Relaxed surfaces of ZnCu3Si2LiS7 (P1)

Miller indices refer to the conventional cell with roughly a = 6.5 Å, b = 5.3 Å, c = 8.3 Å, alpha = 90.0°, beta = 97.7°, gamma = 114.3°. A slab's termination, or an adsorbate's site, needn't be the most stable one. Unless it was free, the lattice is the bulk crystal's, which may come from another functional.

A (100) slab (6 Cu, 2 Li, 14 S, 4 Si and 2 Zn atoms), relaxed in r2SCAN with the first 12 atoms held:
28
Lattice="5.3304 0 0 -0.0345 8.2098 0 0 0 26.5127" pbc="T T F"
S 3.899 6.514 11.14
Si 2.745 2.457 11.23
S 1.412 0.965 12.018
Cu 5.248 4.875 11.995
S 3.926 3.208 12.79
Cu 2.625 7.411 12.824
Cu 5.322 1.646 13.688
S 1.138 5.892 13.662
Li 2.625 4.266 14.456
S 4.021 8.125 14.51
Si 0.048 6.652 15.288
S 1.238 2.578 15.363
S 3.53 4.932 7.806
Cu 5.186 6.217 8.049
S 1.446 7.398 8.78
Li 5.088 3.464 8.863
Si 2.661 5.79 9.536
S 3.804 1.67 9.578
Zn 5.307 0.083 10.384
S 1.464 4.144 10.454
Zn 2.665 0.849 16.153
S 4.137 4.986 16.154
S 1.194 7.383 16.923
Si 0.048 3.307 16.991
Cu 2.322 5.466 17.332
S 4.179 1.715 17.772
Cu 2.669 3.047 18.424
S 0.952 4.24 18.676

A (010) slab (9 Cu, 3 Li, 21 S, 6 Si and 3 Zn atoms), relaxed in r2SCAN with the first 18 atoms held:
42
Lattice="6.3983 0 0 -1.1625 8.1271 0 0 0 29.2682" pbc="T T F"
S -0.169 5.046 11.638
Zn 3.032 7.816 11.913
S 2.026 0.392 12.46
Cu 5.199 3.219 12.513
S 3.051 3.676 13.285
Cu -0.158 6.631 13.275
S 4.054 7.011 13.865
Si 1.957 1.877 14.014
S -0.062 2.36 14.321
Si 3.002 5.36 14.753
S 0.962 5.855 15.111
Cu 5.179 0.666 15.329
S 3.011 1.268 15.779
Li -0.192 3.99 15.998
S 4.021 4.753 16.48
Zn 0.824 7.523 16.756
S 6.216 0.099 17.303
Cu 2.991 2.926 17.355
S 4.488 0.808 7.608
S 5.081 3.964 8.371
Zn 0.159 0.769 8.632
S 0.023 6.903 8.573
Cu 2.211 7.31 8.708
Si 4.019 2.249 9.089
S 1.919 2.621 9.2
Si 5.282 5.549 9.835
S 3.263 6.146 10.269
Cu 0.926 1.508 10.862
S 5.069 1.612 10.917
Li 2.003 4.28 11.093
S 0.847 3.398 18.101
Cu 4.133 6.296 18.181
S 1.913 6.688 18.629
Si -0.223 1.597 18.873
S 4.135 2.112 19.191
Si 0.788 5.112 19.629
Cu 2.665 0.511 19.671
S 5.246 5.665 20.021
S 0.649 0.789 20.623
Li 3.978 3.898 20.731
Cu 1.207 2.732 21.251
S 1.858 4.74 21.413

A (1-10) slab (9 Cu, 3 Li, 21 S, 6 Si and 3 Zn atoms), relaxed in r2SCAN with the first 18 atoms held:
42
Lattice="6.4107 0 0 -1.1315 8.1315 0 0 0 29.2913" pbc="T T F"
S 5.345 3.111 11.553
Zn 2.248 0.317 11.901
S 3.296 7.801 12.479
Li 0.041 4.914 12.56
S 2.354 4.48 13.22
Cu 5.426 1.595 13.262
S 1.211 1.186 13.816
Si 3.354 6.31 14.025
S 5.353 5.835 14.439
Si 2.273 2.827 14.713
S 4.322 2.353 15.124
Cu 0.114 7.58 15.319
S 2.268 6.944 15.744
Cu 5.425 4.166 15.98
S 1.162 3.444 16.384
Zn 4.476 0.649 16.732
S 0.245 0.003 17.31
Li 2.269 5.246 17.391
S 0.953 7.334 7.624
S 0.125 4.201 8.334
S 5.282 1.233 8.554
Cu 3.1 0.849 8.793
Zn -0.982 7.576 8.806
Si 1.265 5.834 9.101
S 3.293 5.35 9.313
Si -0.031 2.628 9.8
S 2.01 2.066 10.299
Cu 4.243 6.614 10.827
S 0.134 6.587 10.86
Cu 3.236 3.908 11.11
S 4.579 4.795 18.017
Cu 1.121 1.987 18.226
S 3.359 1.537 18.557
Si -0.874 6.63 18.876
S 1.158 6.17 19.293
Si 4.472 3.119 19.546
Cu 2.639 7.776 19.646
S -0.019 2.514 20.118
Cu 1.392 4.179 20.172
S 4.582 7.268 20.597
S 3.325 3.645 21.199
Li 4.99 5.203 21.613

A (104) slab (18 Cu, 6 Li, 42 S, 12 Si and 6 Zn atoms), relaxed in r2SCAN with the first 28 atoms held:
84
Lattice="5.3304 0 0 0.0253 25.861 0 0 0 23.5177" pbc="T T F"
S 1.412 1.901 10.724
Li 5.305 11.105 10.724
S 1.168 16.67 10.742
Zn 0.018 0.017 10.823
S 1.238 5.614 10.813
S 1.514 13.001 10.847
Si 0.078 18.463 10.807
Cu 5.335 22.146 10.835
Cu 5.322 3.698 10.88
Si 0.095 7.41 10.864
S 1.276 9.14 10.907
Cu 5.278 14.722 10.887
S 1.278 20.238 10.866
S 1.4 23.972 10.967
Zn 2.698 5.547 12.649
S 4.093 7.431 12.55
S 3.918 11.143 12.64
Li 2.655 16.635 12.551
S 3.848 22.199 12.569
Si 2.758 23.993 12.634
Cu 2.66 1.815 12.661
Cu 2.672 9.228 12.706
Si 2.775 12.939 12.691
S 3.956 14.67 12.734
S 4.194 18.53 12.674
Cu 2.628 20.252 12.714
S 3.959 25.768 12.693
S 4.055 3.64 12.794
S 1.165 9.291 6.775
S 1.42 16.738 6.76
S 1.16 5.738 6.956
S 1.222 23.979 7.028
S 1.608 2.005 7.147
S 1.308 20.476 7.137
Li 0.069 0.232 7.237
S 1.39 12.946 7.323
Zn 0.371 15.018 7.613
Si 0.569 7.544 7.7
Cu 0.199 11.09 7.702
Cu 0.443 18.469 7.658
Cu 0.365 3.789 7.765
Si 0.459 22.255 7.802
Li 2.645 5.534 8.82
Cu 2.118 9.279 8.814
Cu 2.411 16.629 8.789
Si 2.669 1.893 8.944
S 3.703 11.05 8.935
S 4.025 22.25 8.941
Cu 2.512 24.035 8.908
S 3.84 0.065 8.994
S 4.2 7.538 9.045
Si 2.717 12.937 8.959
S 3.874 14.731 9.024
Zn 2.724 20.217 8.995
S 3.908 3.62 9.092
S 4.06 18.374 9.13
S 1.083 1.825 14.43
S 1.431 13.03 14.368
S 1.206 5.459 14.501
Zn 0.064 11.201 14.496
S 1.232 16.631 14.503
Si 0.147 18.457 14.545
S 1.272 20.24 14.525
Li 5.308 22.165 14.497
S 1.608 24.146 14.5
Si 5.298 3.649 14.574
Cu 5.151 7.339 14.641
S 1.338 9.136 14.563
Cu 4.914 0.003 14.716
Cu 5.088 14.774 14.747
Si 3.125 9.146 15.675
Cu 3.114 20.427 15.731
Cu 3 5.501 15.796
Si 3.355 24.13 15.802
Cu 3.136 12.954 15.851
Zn 3.083 16.453 15.919
Li 2.732 1.977 16.117
S 4.173 18.506 16.196
S 3.981 10.924 16.349
S 4.261 3.749 16.381
S 3.855 7.419 16.519
S 3.985 22.314 16.497
S 4.085 14.69 16.764
S 3.983 25.827 16.751

A (100) slab (6 Cu, 2 Li, 14 S, 4 Si and 2 Zn atoms), relaxed in r2SCAN with the first 20 atoms held:
28
Lattice="5.3304 0 0 -0.0345 8.2098 0 0 0 26.5127" pbc="T T F"
S 0.982 4.259 6.572
Cu 2.696 3.065 6.825
S 4.203 1.737 7.483
Cu 2.33 5.503 7.918
Si 0.076 3.329 8.258
S 1.218 7.414 8.366
Zn 2.698 0.914 9.122
S 4.164 5.021 9.064
S 1.238 2.578 9.9
Si 0.048 6.652 9.974
Li 2.625 4.266 10.807
S 4.021 8.125 10.753
Cu 5.322 1.646 11.574
S 1.138 5.892 11.6
Cu 2.625 7.411 12.438
S 3.926 3.208 12.472
S 1.412 0.965 13.245
Cu 5.248 4.875 13.268
Si 2.745 2.457 14.032
S 3.899 6.514 14.122
S 1.466 4.144 14.809
Zn 5.307 0.082 14.879
S 3.807 1.672 15.684
Si 2.663 5.79 15.728
Li 5.093 3.464 16.4
S 1.449 7.399 16.483
Cu 5.19 6.216 17.214
S 3.533 4.932 17.457

A (100) slab with H added as an adsorbate (6 Cu, 1 H, 2 Li, 14 S, 4 Si and 2 Zn atoms, net moment 1 μB), relaxed in r2SCAN with the first 20 atoms held:
29
Lattice="5.3304 0 0 -0.0345 8.2098 0 0 0 26.5127" pbc="T T F"
S 3.557 4.905 6.553
Cu 5.212 6.19 6.791
S 1.472 7.376 7.515
Li 5.104 3.425 7.615
Si 2.685 5.769 8.277
S 3.827 1.643 8.353
Zn 0.018 0.019 9.136
S 1.484 4.126 9.194
S 3.899 6.514 9.89
Si 2.745 2.457 9.98
Cu 5.248 4.875 10.745
S 1.412 0.965 10.768
S 3.926 3.208 11.54
Cu 2.625 7.411 11.574
Cu 5.322 1.646 12.438
S 1.138 5.892 12.412
Li 2.625 4.266 13.206
S 4.021 8.125 13.26
Si 0.048 6.652 14.038
S 1.238 2.578 14.113
S 4.136 5.006 14.837
Zn 2.639 0.838 14.902
Si 0.004 3.302 15.705
S 1.201 7.354 15.697
Cu 2.456 5.604 16.421
S 4.064 1.79 16.513
Cu 2.877 3.411 17.368
S 0.84 4.167 17.433
H 3.411 4.959 17.582

A (100) slab with H added as an adsorbate (6 Cu, 1 H, 2 Li, 14 S, 4 Si and 2 Zn atoms, net moment 1 μB), relaxed in r2SCAN with the first 20 atoms held:
29
Lattice="5.3304 0 0 -0.0345 8.2098 0 0 0 26.5127" pbc="T T F"
S 0.982 4.259 6.572
Cu 2.696 3.065 6.825
S 4.203 1.737 7.483
Cu 2.33 5.503 7.918
Si 0.076 3.329 8.258
S 1.218 7.414 8.366
Zn 2.698 0.914 9.122
S 4.164 5.021 9.064
S 1.238 2.578 9.9
Si 0.048 6.652 9.974
Li 2.625 4.266 10.807
S 4.021 8.125 10.753
Cu 5.322 1.646 11.574
S 1.138 5.892 11.6
Cu 2.625 7.411 12.438
S 3.926 3.208 12.472
S 1.412 0.965 13.245
Cu 5.248 4.875 13.268
Si 2.745 2.457 14.032
S 3.899 6.514 14.122
S 1.446 4.123 14.8
Zn 5.28 0.095 14.875
S 3.809 1.688 15.692
Si 2.638 5.785 15.688
S 1.391 7.351 16.462
Li 5.183 3.393 16.612
S 3.485 4.955 17.425
Cu 0.101 5.857 17.385
H 0.786 4.628 18.012

A (100) slab with H added as an adsorbate (6 Cu, 1 H, 2 Li, 14 S, 4 Si and 2 Zn atoms, net moment 1 μB), relaxed in r2SCAN with the first 20 atoms held:
29
Lattice="5.3304 0 0 -0.0345 8.2098 0 0 0 26.5127" pbc="T T F"
S 3.557 4.905 6.553
Cu 5.212 6.19 6.791
S 1.472 7.376 7.515
Li 5.104 3.425 7.615
Si 2.685 5.769 8.277
S 3.827 1.643 8.353
Zn 0.018 0.019 9.136
S 1.484 4.126 9.194
S 3.899 6.514 9.89
Si 2.745 2.457 9.98
Cu 5.248 4.875 10.745
S 1.412 0.965 10.768
S 3.926 3.208 11.54
Cu 2.625 7.411 11.574
Cu 5.322 1.646 12.438
S 1.138 5.892 12.412
Li 2.625 4.266 13.206
S 4.021 8.125 13.26
Si 0.048 6.652 14.038
S 1.238 2.578 14.113
Zn 2.662 0.851 14.905
S 4.138 4.988 14.901
Si 0.043 3.315 15.725
S 1.195 7.378 15.674
Cu 2.322 5.46 16.071
S 4.164 1.746 16.5
S 0.999 4.238 17.382
Cu 2.523 2.709 17.58
H 2.178 1.771 18.726

A (100) slab with H added as an adsorbate (6 Cu, 1 H, 2 Li, 14 S, 4 Si and 2 Zn atoms, net moment 1 μB), relaxed in r2SCAN with the first 20 atoms held:
29
Lattice="5.3304 0 0 -0.0345 8.2098 0 0 0 26.5127" pbc="T T F"
S 3.557 4.905 6.553
Cu 5.212 6.19 6.791
S 1.472 7.376 7.515
Li 5.104 3.425 7.615
Si 2.685 5.769 8.277
S 3.827 1.643 8.353
Zn 0.018 0.019 9.136
S 1.484 4.126 9.194
S 3.899 6.514 9.89
Si 2.745 2.457 9.98
Cu 5.248 4.875 10.745
S 1.412 0.965 10.768
S 3.926 3.208 11.54
Cu 2.625 7.411 11.574
Cu 5.322 1.646 12.438
S 1.138 5.892 12.412
Li 2.625 4.266 13.206
S 4.021 8.125 13.26
Si 0.048 6.652 14.038
S 1.238 2.578 14.113
S 4.135 5.003 14.894
Zn 2.762 0.961 15.017
Si 0.141 3.425 15.747
Cu 2.532 5.705 16.248
S 4.319 1.879 16.585
H 0.708 7.772 16.688
S 2.049 7.807 16.763
Cu 2.742 3.16 17.217
S 1.055 4.424 17.371

A (100) slab (6 Cu, 2 Li, 14 S, 4 Si and 2 Zn atoms), relaxed in r2SCAN with the first 20 atoms held:
28
Lattice="5.3304 0 0 -0.0345 8.2098 0 0 0 26.5127" pbc="T T F"
S 3.557 4.905 6.553
Cu 5.212 6.19 6.791
S 1.472 7.376 7.515
Li 5.104 3.425 7.615
Si 2.685 5.769 8.277
S 3.827 1.643 8.353
Zn 0.018 0.019 9.136
S 1.484 4.126 9.194
S 3.899 6.514 9.89
Si 2.745 2.457 9.98
Cu 5.248 4.875 10.745
S 1.412 0.965 10.768
S 3.926 3.208 11.54
Cu 2.625 7.411 11.574
Cu 5.322 1.646 12.438
S 1.138 5.892 12.412
Li 2.625 4.266 13.206
S 4.021 8.125 13.26
Si 0.048 6.652 14.038
S 1.238 2.578 14.113
Zn 2.664 0.849 14.902
S 4.138 4.985 14.904
Si 0.048 3.306 15.741
S 1.195 7.382 15.672
Cu 2.323 5.463 16.081
S 4.178 1.714 16.522
Cu 2.668 3.044 17.177
S 0.952 4.239 17.426

A (100) slab with H added as an adsorbate (6 Cu, 1 H, 2 Li, 14 S, 4 Si and 2 Zn atoms, net moment 1 μB), relaxed in HSE06+D4 with the first 20 atoms held:
29
Lattice="5.3304 0 0 -0.0345 8.2098 0 0 0 26.5127" pbc="T T F"
S 3.557 4.905 6.553
Cu 5.212 6.19 6.791
S 1.472 7.376 7.515
Li 5.104 3.425 7.615
Si 2.685 5.769 8.277
S 3.827 1.643 8.353
Zn 0.018 0.019 9.136
S 1.484 4.126 9.194
S 3.899 6.514 9.89
Si 2.745 2.457 9.98
Cu 5.248 4.875 10.745
S 1.412 0.965 10.768
S 3.926 3.208 11.54
Cu 2.625 7.411 11.574
Cu 5.322 1.646 12.438
S 1.138 5.892 12.412
Li 2.625 4.266 13.206
S 4.021 8.125 13.26
Si 0.048 6.652 14.038
S 1.238 2.578 14.113
Zn 2.654 0.839 14.881
S 4.146 4.979 14.854
Si 0.029 3.319 15.694
S 1.165 7.395 15.669
Cu 2.329 5.481 16.039
S 4.167 1.745 16.463
S 0.967 4.239 17.346
Cu 2.525 2.724 17.549
H 2.17 1.754 18.666

A (100) slab (6 Cu, 2 Li, 14 S, 4 Si and 2 Zn atoms), relaxed in HSE06+D4 with the first 20 atoms held:
28
Lattice="5.3304 0 0 -0.0345 8.2098 0 0 0 26.5127" pbc="T T F"
S 3.557 4.905 6.553
Cu 5.212 6.19 6.791
S 1.472 7.376 7.515
Li 5.104 3.425 7.615
Si 2.685 5.769 8.277
S 3.827 1.643 8.353
Zn 0.018 0.019 9.136
S 1.484 4.126 9.194
S 3.899 6.514 9.89
Si 2.745 2.457 9.98
Cu 5.248 4.875 10.745
S 1.412 0.965 10.768
S 3.926 3.208 11.54
Cu 2.625 7.411 11.574
Cu 5.322 1.646 12.438
S 1.138 5.892 12.412
Li 2.625 4.266 13.206
S 4.021 8.125 13.26
Si 0.048 6.652 14.038
S 1.238 2.578 14.113
Zn 2.661 0.846 14.881
S 4.15 4.974 14.858
Si 0.039 3.307 15.709
S 1.168 7.401 15.664
Cu 2.329 5.494 16.041
S 4.189 1.714 16.485
Cu 2.653 3.001 17.2
S 0.94 4.24 17.379

A (100) slab with H added as an adsorbate (6 Cu, 1 H, 2 Li, 14 S, 4 Si and 2 Zn atoms, net moment 1 μB), relaxed in HSE06+D4 with the first 20 atoms held:
29
Lattice="5.3304 0 0 -0.0345 8.2098 0 0 0 26.5127" pbc="T T F"
S 3.557 4.905 6.553
Cu 5.212 6.19 6.791
S 1.472 7.376 7.515
Li 5.104 3.425 7.615
Si 2.685 5.769 8.277
S 3.827 1.643 8.353
Zn 0.018 0.019 9.136
S 1.484 4.126 9.194
S 3.899 6.514 9.89
Si 2.745 2.457 9.98
Cu 5.248 4.875 10.745
S 1.412 0.965 10.768
S 3.926 3.208 11.54
Cu 2.625 7.411 11.574
Cu 5.322 1.646 12.438
S 1.138 5.892 12.412
Li 2.625 4.266 13.206
S 4.021 8.125 13.26
Si 0.048 6.652 14.038
S 1.238 2.578 14.113
S 4.137 4.999 14.803
Zn 2.641 0.838 14.886
Si -0.004 3.31 15.674
S 1.178 7.368 15.684
Cu 2.44 5.601 16.4
S 4.087 1.786 16.482
Cu 2.815 3.342 17.345
S 0.813 4.192 17.395
H 3.397 4.913 17.516
